Relaxed structures from a DFT study of these cases:
- the reaction Al(HCOO)2* + F* + HCOOH(g) → Al(HCOO)3* + HF(g) at a top Al atom (originally bonded to 5 F) on α-AlF3(01-12) at its fivefold site
- the reaction Al(HCOO)3* → Al vacancy + Al(HCOO)3(g) at a top Al atom (originally bonded to 5 F) on α-AlF3(01-12) at its fivefold site
- the reaction Al* + 3 F* → Al vacancy + AlF3(g) at a top Al atom (originally bonded to 5 F) on α-AlF3(01-12) at its fivefold site
- the reaction Al* + 3 F* + 3 HCOOH(g) → Al vacancy + Al(HCOO)3(g) + 3 HF(g) at a top Al atom (originally bonded to 5 F) on α-AlF3(01-12) at its fivefold site
- the vacancy left by removing a top Al atom (originally bonded to 5 F) and 3 F on α-AlF3(01-12) at its fivefold site
- the etch reaction AlF3(s) + 3 HCOOH(g) → Al(HCOO)3(g) + 3 HF(g) of bulk AlF3 (R-3c)
- a top Al atom (originally bonded to 5 F) carrying 2 HCOO (the surface has 2 F fewer) on α-AlF3(01-12) at its fivefold site
- a top Al atom (originally bonded to 5 F) carrying 3 HCOO (the surface has 3 F fewer) on α-AlF3(01-12) at its fivefold site

They can include metastable forms and reference structures, such as a clean host or a free molecule. Learned potentials proposed many of the starting structures, and made any amorphous part.

A slab (Al48C3F141H3O6), relaxed in r2SCAN+rVV10 with the first 56 atoms held:
201
Lattice="13.872 0 0 0.5614 13.8607 0 0 0 30" pbc="T T F"
F 6.68 0.451 6
F 13.616 0.451 6.001
F 3.353 3.916 6
F 10.285 3.914 6.001
F 6.958 7.379 6.001
F 13.898 7.383 6
F 3.633 10.847 6
F 10.57 10.849 6
F 1.965 0.369 7.363
F 8.901 0.369 7.363
F 3.991 1.794 7.396
F 10.927 1.794 7.397
F 5.574 3.834 7.363
F 12.509 3.834 7.362
F 0.663 5.26 7.395
F 7.6 5.259 7.396
F 2.246 7.3 7.363
F 9.181 7.299 7.362
F 4.272 8.725 7.396
F 11.207 8.725 7.395
F 5.854 10.765 7.363
F 12.791 10.765 7.363
F 0.944 12.19 7.396
F 7.88 12.19 7.396
Al 0.153 0.141 7.579
Al 7.089 0.141 7.579
Al 3.762 3.606 7.579
Al 10.697 3.606 7.58
Al 0.434 7.072 7.579
Al 7.37 7.071 7.579
Al 4.042 10.536 7.579
Al 10.978 10.537 7.579
Al 3.605 0.18 7.966
Al 10.541 0.18 7.967
Al 0.277 3.646 7.966
Al 7.214 3.645 7.967
Al 3.886 7.111 7.966
Al 10.822 7.111 7.965
Al 0.559 10.576 7.966
Al 7.494 10.576 7.966
F 6.93 1.913 8.076
F 13.866 1.913 8.076
F 2.002 3.298 8.083
F 8.938 3.297 8.086
F 3.603 5.378 8.076
F 10.539 5.378 8.075
F 5.611 6.763 8.085
F 12.546 6.763 8.082
F 7.211 8.843 8.075
F 14.147 8.843 8.077
F 2.283 10.227 8.084
F 9.219 10.228 8.083
F 3.883 12.308 8.076
F 10.819 12.308 8.077
F 5.891 13.693 8.084
F 12.827 13.693 8.084
F 4.122 3.349 9.435
F 11.092 3.317 9.391
F 0.808 6.796 9.416
F 11.36 10.245 9.4
F 4.415 10.277 9.422
F 8.032 13.74 9.415
F 1.097 13.753 9.43
F 7.72 6.827 9.47
F 3.294 0.614 9.615
F 10.23 0.645 9.606
F 13.824 4.046 9.633
F 6.982 4.067 9.629
F 3.584 7.537 9.616
F 10.521 7.453 9.63
F 7.169 10.992 9.612
F 14.113 11.013 9.609
F 9.336 10.997 10.833
F 11.489 12.402 10.768
F 5.461 0.616 10.877
F 12.398 0.614 10.857
F 0.648 2.034 10.925
F 7.634 2.018 10.863
F 4.261 5.48 10.886
F 5.731 7.525 10.943
F 12.66 7.49 10.852
F 7.87 8.946 10.933
F 0.925 8.952 10.867
F 2.4 11.004 10.867
F 4.55 12.425 10.876
F 2.116 4.06 10.967
Al 7.214 0.281 11.132
Al 10.858 3.654 11.068
F 9.138 4.042 11.091
F 11.18 5.395 11.071
Al 0.541 7.213 11.131
Al 4.154 10.682 11.141
Al 11.084 10.674 11.108
Al 0.272 0.281 11.153
Al 3.886 3.748 11.163
Al 10.692 0.244 11.319
Al 7.482 7.21 11.255
Al 0.688 10.683 11.344
Al 3.748 0.288 11.353
Al 7.354 3.731 11.377
Al 0.394 3.755 11.391
Al 4.015 7.22 11.36
Al 10.95 7.21 11.383
Al 7.627 10.678 11.35
F 3.491 2.049 11.623
F 10.45 2.033 11.644
F 5.607 3.398 11.591
F 7.105 5.472 11.629
F 14.021 5.51 11.617
F 2.252 6.89 11.588
F 9.217 6.866 11.617
F 3.753 8.987 11.609
F 10.702 8.979 11.572
F 5.866 10.372 11.613
F 12.805 10.366 11.597
F 14.31 12.45 11.612
F 7.379 12.455 11.592
F 2.55 13.833 11.618
F 9.499 13.816 11.591
F 12.493 3.424 11.677
F 10.779 11.188 12.819
F 6.92 0.773 12.865
F 13.833 0.751 12.894
F 3.665 4.21 12.915
F 14.111 7.675 12.865
F 3.836 11.166 12.87
F 7.228 7.599 12.984
F 8.042 10.465 13.048
F 11.684 13.665 12.968
F 4.137 0.02 13.073
F 7.71 3.379 13.083
F 0.663 3.509 13.142
F 4.345 6.941 13.071
F 11.412 6.975 13.055
F 1.086 10.409 13.056
F 11.35 1.921 14.189
F 11.548 9.157 14.215
F 7.883 5.54 14.304
F 9.374 7.731 14.259
F 9.107 0.603 14.359
F 2.124 0.665 14.446
F 4.238 2.157 14.405
F 2.363 7.532 14.422
F 4.517 9.105 14.407
F 6 11.099 14.395
F 12.963 11.096 14.408
F 1.269 12.555 14.36
F 8.16 12.566 14.377
Al 0.383 0.422 14.537
Al 7.357 0.431 14.504
F 0.818 5.618 14.535
Al 0.623 7.393 14.524
Al 4.273 10.841 14.515
Al 11.209 10.851 14.465
Al 4.01 3.892 14.585
Al 10.897 0.392 14.733
F 5.788 4.022 14.709
F 12.533 4.079 14.826
Al 7.674 7.325 14.793
Al 3.9 0.418 14.916
Al 7.713 3.861 14.866
Al 4.169 7.347 14.91
Al 11.049 7.509 14.867
Al 0.849 10.837 14.897
Al 7.778 10.806 14.893
F 9.532 3.613 14.955
Al 0.444 3.857 14.962
F 5.901 7.015 15.036
F 5.717 0.171 15.087
F 2.308 3.598 15.078
F 10.724 5.782 15.129
F 12.88 7.138 15.12
F 0.551 9.046 15.127
F 7.39 9.091 15.052
F 2.644 10.532 15.099
F 9.599 10.516 15.062
F 4.147 12.492 15.142
F 11.086 12.487 15.09
F 12.673 0.009 15.164
F 0.257 2.053 15.223
F 7.358 2.059 15.197
F 3.845 5.53 15.161
Al 10.988 4.275 16.014
F 8.104 6.986 16.385
F 10.896 8.13 16.407
O 10.509 0.655 16.527
F 3.633 0.852 16.504
F 3.81 7.765 16.485
F 0.571 11.289 16.477
F 7.521 11.311 16.463
O 7.59 4.248 16.622
O 0.431 4.288 16.736
O 11.327 2.697 16.863
O 12.24 5.078 17.188
C 10.824 1.622 17.257
O 9.689 4.723 17.286
C 8.447 4.761 17.408
C 13.442 4.893 17.448
H 10.661 1.494 18.334
H 8.048 5.228 18.31
H 13.817 5.297 18.395

A slab (Al48C3F141H3O6), relaxed in r2SCAN+rVV10 with the first 56 atoms held:
201
Lattice="13.872 0 0 0.5614 13.8607 0 0 0 30" pbc="T T F"
F 6.68 0.451 6
F 13.616 0.451 6.001
F 3.353 3.916 6
F 10.285 3.914 6.001
F 6.958 7.379 6.001
F 13.898 7.383 6
F 3.633 10.847 6
F 10.57 10.849 6
F 1.965 0.369 7.363
F 8.901 0.369 7.363
F 3.991 1.794 7.396
F 10.927 1.794 7.397
F 5.574 3.834 7.363
F 12.509 3.834 7.362
F 0.663 5.26 7.395
F 7.6 5.259 7.396
F 2.246 7.3 7.363
F 9.181 7.299 7.362
F 4.272 8.725 7.396
F 11.207 8.725 7.395
F 5.854 10.765 7.363
F 12.791 10.765 7.363
F 0.944 12.19 7.396
F 7.88 12.19 7.396
Al 0.153 0.141 7.579
Al 7.089 0.141 7.579
Al 3.762 3.606 7.579
Al 10.697 3.606 7.58
Al 0.434 7.072 7.579
Al 7.37 7.071 7.579
Al 4.042 10.536 7.579
Al 10.978 10.537 7.579
Al 3.605 0.18 7.966
Al 10.541 0.18 7.967
Al 0.277 3.646 7.966
Al 7.214 3.645 7.967
Al 3.886 7.111 7.966
Al 10.822 7.111 7.965
Al 0.559 10.576 7.966
Al 7.494 10.576 7.966
F 6.93 1.913 8.076
F 13.866 1.913 8.076
F 2.002 3.298 8.083
F 8.938 3.297 8.086
F 3.603 5.378 8.076
F 10.539 5.378 8.075
F 5.611 6.763 8.085
F 12.546 6.763 8.082
F 7.211 8.843 8.075
F 14.147 8.843 8.077
F 2.283 10.227 8.084
F 9.219 10.228 8.083
F 3.883 12.308 8.076
F 10.819 12.308 8.077
F 5.891 13.693 8.084
F 12.827 13.693 8.084
F 4.143 3.335 9.403
F 11.07 3.315 9.396
F 0.805 6.791 9.413
F 4.418 10.278 9.421
F 11.355 10.281 9.425
F 1.081 13.728 9.423
F 8.035 13.747 9.425
F 7.723 6.834 9.472
F 3.292 0.61 9.612
F 10.246 0.616 9.633
F 6.996 4.079 9.624
F 13.801 4.06 9.612
F 3.585 7.548 9.61
F 10.528 7.451 9.635
F 7.183 10.993 9.615
F 14.109 11.006 9.61
F 0.647 2.004 10.845
F 2.127 4.067 10.814
F 5.459 0.62 10.894
F 12.381 0.6 10.901
F 7.626 2.023 10.868
F 4.264 5.487 10.859
F 5.737 7.54 10.946
F 12.659 7.466 10.863
F 0.924 8.938 10.86
F 7.88 8.95 10.941
F 2.398 10.997 10.86
F 9.348 11 10.867
F 4.548 12.425 10.872
F 11.489 12.419 10.948
Al 0.27 0.268 11.141
Al 7.209 0.288 11.145
Al 10.872 3.674 11.072
Al 3.865 3.751 11.117
F 9.135 4.046 11.148
F 11.196 5.396 11.066
Al 0.543 7.192 11.131
Al 4.153 10.681 11.139
Al 11.089 10.659 11.149
Al 3.739 0.289 11.349
Al 0.43 3.731 11.338
Al 4.017 7.221 11.348
Al 7.485 7.215 11.262
Al 0.692 10.665 11.344
Al 10.681 0.284 11.389
Al 7.327 3.742 11.367
Al 10.955 7.193 11.401
Al 7.628 10.68 11.356
F 5.571 3.405 11.538
F 3.469 2.051 11.599
F 12.528 3.392 11.625
F 7.09 5.484 11.622
F 14.05 5.481 11.614
F 2.256 6.886 11.58
F 9.22 6.858 11.621
F 3.754 8.989 11.605
F 10.715 8.955 11.597
F 12.811 10.344 11.6
F 5.866 10.378 11.612
F 14.311 12.435 11.614
F 7.384 12.459 11.594
F 2.544 13.822 11.611
F 9.496 13.844 11.634
F 10.453 2.075 11.686
F 13.821 0.745 12.877
F 6.942 0.76 12.893
F 3.597 4.207 12.865
F 14.091 7.665 12.85
F 10.783 11.071 12.886
F 3.821 11.165 12.866
F 0.971 3.389 12.985
F 4.348 6.932 13.049
F 7.259 7.601 12.998
F 4.127 0.01 13.064
F 11.038 0.136 13.14
F 7.519 3.379 13.072
F 11.391 6.921 13.087
F 1.087 10.386 13.056
F 8.031 10.466 13.056
F 12.808 4.094 14.173
F 7.751 5.52 14.339
F 2.371 7.625 14.343
F 2.104 0.62 14.406
F 4.204 2.147 14.375
F 1.031 5.603 14.388
F 9.385 7.488 14.405
F 4.51 9.108 14.404
F 12.934 10.975 14.384
F 5.974 11.096 14.393
F 1.188 12.531 14.391
F 8.152 12.563 14.363
Al 0.368 0.409 14.52
Al 3.902 3.889 14.538
Al 0.647 7.331 14.491
F 11.462 9.007 14.545
Al 11.188 10.73 14.538
Al 4.242 10.832 14.513
Al 7.284 0.413 14.552
F 9.041 0.633 14.688
Al 0.499 3.855 14.747
F 5.643 4.073 14.671
F 9.169 3.468 14.838
Al 7.622 7.298 14.829
Al 3.86 0.404 14.901
Al 7.434 3.853 14.864
Al 11.064 7.127 14.947
Al 4.118 7.35 14.885
Al 0.812 10.769 14.899
Al 7.746 10.807 14.894
Al 10.845 0.387 14.992
F 11.152 2.146 14.966
F 5.84 7.021 15.019
F 7.405 9.081 15.038
F 5.651 0.08 15.095
F 0.259 2.05 15.149
F 2.289 3.537 15.12
F 10.814 5.319 15.053
F 3.739 5.539 15.102
F 12.936 6.924 15.089
F 0.502 8.972 15.127
F 2.61 10.508 15.097
F 9.553 10.511 15.118
F 11.107 12.429 15.056
F 4.095 12.476 15.139
F 12.634 0.073 15.151
F 7.101 2.049 15.187
Al 10.49 3.744 16.009
F 3.579 0.853 16.483
O 0.289 4.368 16.511
F 7.919 7.015 16.46
F 3.743 7.748 16.463
F 0.504 11.215 16.476
F 7.471 11.333 16.457
O 7.357 4.25 16.624
F 10.954 7.476 16.569
O 10.603 0.31 16.804
O 12.028 3.872 16.93
O 9.467 4.809 17.136
O 9.89 2.387 17.236
C 13.13 4.38 17.227
C 8.236 4.833 17.342
C 10.126 1.206 17.553
H 13.223 4.854 18.211
H 7.875 5.342 18.235
H 9.886 0.896 18.576

A slab (Al48C3F141H3O6), relaxed in r2SCAN+rVV10 with the first 56 atoms held:
201
Lattice="13.872 0 0 0.5614 13.8607 0 0 0 30" pbc="T T F"
F 6.68 0.451 6
F 13.616 0.451 6.001
F 3.353 3.916 6
F 10.285 3.914 6.001
F 6.958 7.379 6.001
F 13.898 7.383 6
F 3.633 10.847 6
F 10.57 10.849 6
F 1.965 0.369 7.363
F 8.901 0.369 7.363
F 3.991 1.794 7.396
F 10.927 1.794 7.397
F 5.574 3.834 7.363
F 12.509 3.834 7.362
F 0.663 5.26 7.395
F 7.6 5.259 7.396
F 2.246 7.3 7.363
F 9.181 7.299 7.362
F 4.272 8.725 7.396
F 11.207 8.725 7.395
F 5.854 10.765 7.363
F 12.791 10.765 7.363
F 0.944 12.19 7.396
F 7.88 12.19 7.396
Al 0.153 0.141 7.579
Al 7.089 0.141 7.579
Al 3.762 3.606 7.579
Al 10.697 3.606 7.58
Al 0.434 7.072 7.579
Al 7.37 7.071 7.579
Al 4.042 10.536 7.579
Al 10.978 10.537 7.579
Al 3.605 0.18 7.966
Al 10.541 0.18 7.967
Al 0.277 3.646 7.966
Al 7.214 3.645 7.967
Al 3.886 7.111 7.966
Al 10.822 7.111 7.965
Al 0.559 10.576 7.966
Al 7.494 10.576 7.966
F 6.93 1.913 8.076
F 13.866 1.913 8.076
F 2.002 3.298 8.083
F 8.938 3.297 8.086
F 3.603 5.378 8.076
F 10.539 5.378 8.075
F 5.611 6.763 8.085
F 12.546 6.763 8.082
F 7.211 8.843 8.075
F 14.147 8.843 8.077
F 2.283 10.227 8.084
F 9.219 10.228 8.083
F 3.883 12.308 8.076
F 10.819 12.308 8.077
F 5.891 13.693 8.084
F 12.827 13.693 8.084
F 4.122 3.35 9.435
F 11.093 3.317 9.391
F 0.808 6.796 9.416
F 11.36 10.246 9.4
F 4.414 10.277 9.423
F 8.032 13.741 9.415
F 1.097 13.753 9.43
F 7.72 6.828 9.47
F 3.294 0.614 9.615
F 10.23 0.646 9.606
F 13.824 4.046 9.633
F 6.982 4.067 9.629
F 3.585 7.537 9.616
F 10.521 7.453 9.63
F 7.168 10.992 9.612
F 14.113 11.013 9.609
F 9.336 10.997 10.832
F 11.488 12.402 10.767
F 5.461 0.616 10.877
F 12.398 0.614 10.856
F 0.648 2.034 10.926
F 7.634 2.019 10.863
F 4.261 5.48 10.886
F 5.732 7.525 10.944
F 12.66 7.49 10.852
F 7.87 8.946 10.933
F 0.925 8.952 10.866
F 2.4 11.004 10.867
F 4.55 12.426 10.876
F 2.117 4.06 10.967
Al 7.214 0.281 11.132
Al 10.858 3.655 11.067
F 9.138 4.042 11.091
F 11.181 5.395 11.071
Al 0.541 7.213 11.13
Al 4.154 10.682 11.141
Al 11.084 10.674 11.107
Al 0.272 0.281 11.153
Al 3.886 3.748 11.163
Al 10.692 0.244 11.319
Al 7.483 7.21 11.256
Al 0.687 10.683 11.344
Al 7.627 10.678 11.35
Al 3.748 0.288 11.353
Al 7.354 3.731 11.377
Al 0.394 3.755 11.391
Al 4.015 7.22 11.36
Al 10.95 7.21 11.383
F 3.491 2.049 11.623
F 10.45 2.033 11.643
F 5.607 3.398 11.591
F 7.105 5.473 11.63
F 14.021 5.51 11.617
F 2.252 6.89 11.588
F 9.217 6.866 11.617
F 3.753 8.987 11.609
F 10.701 8.98 11.571
F 5.866 10.372 11.613
F 12.804 10.366 11.596
F 14.31 12.45 11.612
F 7.378 12.456 11.592
F 2.55 13.833 11.618
F 9.499 13.816 11.591
F 12.493 3.424 11.677
F 10.777 11.191 12.817
F 6.92 0.774 12.865
F 13.833 0.75 12.895
F 3.666 4.21 12.915
F 14.112 7.676 12.864
F 3.836 11.166 12.87
F 7.23 7.6 12.985
F 8.041 10.465 13.047
F 11.684 13.666 12.967
F 4.137 0.02 13.074
F 7.711 3.381 13.084
F 0.662 3.509 13.142
F 4.347 6.94 13.071
F 11.411 6.974 13.056
F 1.086 10.409 13.055
F 11.349 1.921 14.189
F 11.549 9.159 14.204
F 7.884 5.541 14.305
F 9.377 7.734 14.264
F 9.106 0.604 14.358
F 2.123 0.664 14.447
F 4.238 2.156 14.407
F 2.366 7.531 14.42
F 4.517 9.104 14.407
F 5.998 11.098 14.394
F 12.962 11.098 14.402
F 1.268 12.555 14.365
F 8.159 12.567 14.374
Al 0.382 0.422 14.538
Al 7.356 0.432 14.503
F 0.821 5.617 14.534
Al 0.626 7.391 14.522
Al 4.272 10.84 14.515
Al 11.208 10.852 14.463
Al 4.009 3.892 14.586
Al 10.896 0.393 14.733
F 5.788 4.022 14.708
F 12.531 4.081 14.828
Al 7.676 7.327 14.795
Al 3.899 0.417 14.917
Al 7.714 3.863 14.866
Al 4.171 7.347 14.909
Al 11.053 7.514 14.868
Al 0.846 10.836 14.897
Al 7.777 10.808 14.892
F 9.535 3.618 14.955
Al 0.443 3.857 14.962
F 5.903 7.016 15.037
F 5.717 0.172 15.088
F 2.309 3.598 15.078
F 10.725 5.79 15.139
F 12.882 7.136 15.116
F 0.551 9.045 15.124
F 7.39 9.093 15.054
F 2.642 10.533 15.1
F 9.599 10.517 15.061
F 4.146 12.492 15.142
F 11.086 12.487 15.089
F 12.672 0.01 15.165
F 0.256 2.054 15.223
F 7.36 2.061 15.197
F 3.846 5.53 15.161
Al 10.989 4.277 16.015
F 8.107 6.989 16.387
F 10.917 8.152 16.404
O 10.508 0.655 16.527
F 3.632 0.847 16.506
F 3.812 7.763 16.485
F 0.558 11.281 16.478
F 7.519 11.317 16.461
O 7.591 4.248 16.623
O 0.432 4.288 16.736
O 11.326 2.697 16.863
O 12.241 5.077 17.191
C 10.823 1.622 17.257
O 9.689 4.724 17.288
C 8.447 4.761 17.409
C 13.443 4.891 17.45
H 10.661 1.493 18.335
H 8.047 5.226 18.312
H 13.818 5.293 18.398

A slab (Al48C3F141H3O6), relaxed in r2SCAN+rVV10 with the first 56 atoms held:
201
Lattice="13.872 0 0 0.5614 13.8607 0 0 0 30" pbc="T T F"
F 6.68 0.451 6
F 13.616 0.451 6.001
F 3.353 3.916 6
F 10.285 3.914 6.001
F 6.958 7.379 6.001
F 13.898 7.383 6
F 3.633 10.847 6
F 10.57 10.849 6
F 1.965 0.369 7.363
F 8.901 0.369 7.363
F 3.991 1.794 7.396
F 10.927 1.794 7.397
F 5.574 3.834 7.363
F 12.509 3.834 7.362
F 0.663 5.26 7.395
F 7.6 5.259 7.396
F 2.246 7.3 7.363
F 9.181 7.299 7.362
F 4.272 8.725 7.396
F 11.207 8.725 7.395
F 5.854 10.765 7.363
F 12.791 10.765 7.363
F 0.944 12.19 7.396
F 7.88 12.19 7.396
Al 0.153 0.141 7.579
Al 7.089 0.141 7.579
Al 3.762 3.606 7.579
Al 10.697 3.606 7.58
Al 0.434 7.072 7.579
Al 7.37 7.071 7.579
Al 4.042 10.536 7.579
Al 10.978 10.537 7.579
Al 3.605 0.18 7.966
Al 10.541 0.18 7.967
Al 0.277 3.646 7.966
Al 7.214 3.645 7.967
Al 3.886 7.111 7.966
Al 10.822 7.111 7.965
Al 0.559 10.576 7.966
Al 7.494 10.576 7.966
F 6.93 1.913 8.076
F 13.866 1.913 8.076
F 2.002 3.298 8.083
F 8.938 3.297 8.086
F 3.603 5.378 8.076
F 10.539 5.378 8.075
F 5.611 6.763 8.085
F 12.546 6.763 8.082
F 7.211 8.843 8.075
F 14.147 8.843 8.077
F 2.283 10.227 8.084
F 9.219 10.228 8.083
F 3.883 12.308 8.076
F 10.819 12.308 8.077
F 5.891 13.693 8.084
F 12.827 13.693 8.084
F 4.116 3.342 9.429
F 11.063 3.351 9.449
F 0.833 6.799 9.413
F 4.422 10.27 9.429
F 11.364 10.258 9.427
F 1.106 13.736 9.422
F 8.004 13.734 9.448
F 7.729 6.829 9.464
F 3.313 0.608 9.621
F 10.233 0.592 9.609
F 6.82 4.08 9.587
F 13.837 4.097 9.6
F 3.601 7.535 9.624
F 10.501 7.584 9.596
F 7.196 10.969 9.627
F 14.122 11.006 9.616
F 9.027 4.056 10.752
F 11.259 5.51 10.781
F 12.409 0.589 10.865
F 0.668 2.026 10.899
F 7.569 1.999 10.865
F 2.1 4.056 10.912
F 4.257 5.479 10.908
F 12.699 7.553 10.852
F 0.971 8.953 10.867
F 2.42 10.999 10.884
F 9.364 10.972 10.905
F 4.561 12.414 10.894
F 11.504 12.387 10.875
F 5.463 0.599 10.953
F 5.752 7.534 10.963
F 7.892 8.936 10.952
Al 0.274 0.279 11.133
Al 3.866 3.741 11.139
Al 0.567 7.215 11.112
Al 4.174 10.674 11.144
Al 11.111 10.659 11.144
Al 7.226 0.264 11.204
Al 10.768 3.778 11.248
Al 7.512 7.197 11.231
Al 10.688 0.285 11.333
Al 7.354 3.743 11.261
Al 0.359 3.757 11.311
Al 10.973 7.181 11.288
Al 0.707 10.679 11.342
Al 3.751 0.283 11.358
Al 4.037 7.217 11.363
Al 7.644 10.666 11.371
F 3.481 2.05 11.629
F 10.416 2.018 11.616
F 5.579 3.437 11.619
F 12.532 3.426 11.596
F 7.095 5.489 11.61
F 14.045 5.524 11.62
F 2.277 6.894 11.611
F 9.245 6.868 11.611
F 3.771 8.979 11.631
F 10.75 8.951 11.634
F 5.88 10.348 11.63
F 12.834 10.344 11.622
F 7.38 12.416 11.617
F 14.333 12.437 11.622
F 2.554 13.823 11.607
F 9.512 13.777 11.596
F 10.451 4.343 12.816
F 13.861 0.734 12.886
F 7.787 3.432 12.943
F 3.488 4.206 12.898
F 14.152 7.688 12.858
F 3.85 11.145 12.885
F 10.819 11.078 12.924
F 7.01 0.66 12.959
F 11.447 6.952 13.03
F 7.274 7.607 12.995
F 11.694 13.73 13.014
F 4.101 0.025 13.088
F 0.677 3.503 13.102
F 4.397 6.929 13.092
F 1.091 10.388 13.071
F 8.055 10.429 13.09
F 11.566 2.038 14.207
F 5.709 4.201 14.312
F 7.894 5.563 14.284
F 9.44 7.644 14.337
F 9.166 0.731 14.364
F 2.435 7.574 14.432
F 4.574 9.092 14.44
F 12.952 11.043 14.432
F 6.016 11.072 14.409
F 1.265 12.517 14.382
F 8.217 12.532 14.435
Al 0.402 0.391 14.517
F 2.142 0.623 14.461
F 4.241 2.199 14.462
Al 3.984 3.919 14.514
F 0.982 5.602 14.455
Al 0.708 7.363 14.489
Al 4.285 10.829 14.523
Al 7.466 3.876 14.62
Al 11.208 10.935 14.59
Al 7.416 0.418 14.718
Al 10.941 0.554 14.727
Al 7.698 7.301 14.746
Al 11.162 7.364 14.723
Al 0.627 3.813 14.838
F 11.485 9.124 14.789
Al 3.921 0.391 14.92
F 7.054 2.167 14.924
Al 4.215 7.348 14.914
Al 0.864 10.797 14.895
Al 7.776 10.825 14.912
F 5.67 0.091 15.042
F 12.941 7.064 15.028
F 5.962 7.003 15.089
F 0.561 8.995 15.134
F 7.499 9.039 15.099
F 2.656 10.482 15.105
F 12.71 0.034 15.201
F 0.341 2.049 15.158
F 2.347 3.609 15.219
F 3.855 5.528 15.178
F 9.606 10.58 15.185
F 4.135 12.457 15.168
F 11.13 12.593 15.19
F 9.133 3.564 15.279
F 13.4 4.262 15.981
F 10.813 6.511 16.099
O 10.61 1.198 16.446
F 7.173 4.163 16.381
O 7.752 0.31 16.549
F 3.639 0.831 16.512
O 8.126 6.867 16.503
F 3.889 7.73 16.508
F 0.561 11.21 16.485
F 7.454 11.175 16.517
C 11.183 2.199 16.955
H 12.275 2.233 17.021
Al 8.843 3.649 17.024
O 10.568 3.191 17.427
C 7.835 0.951 17.608
C 8.609 6.441 17.564
O 8.11 2.182 17.747
O 8.933 5.244 17.838
H 8.771 7.157 18.377
H 7.656 0.401 18.538
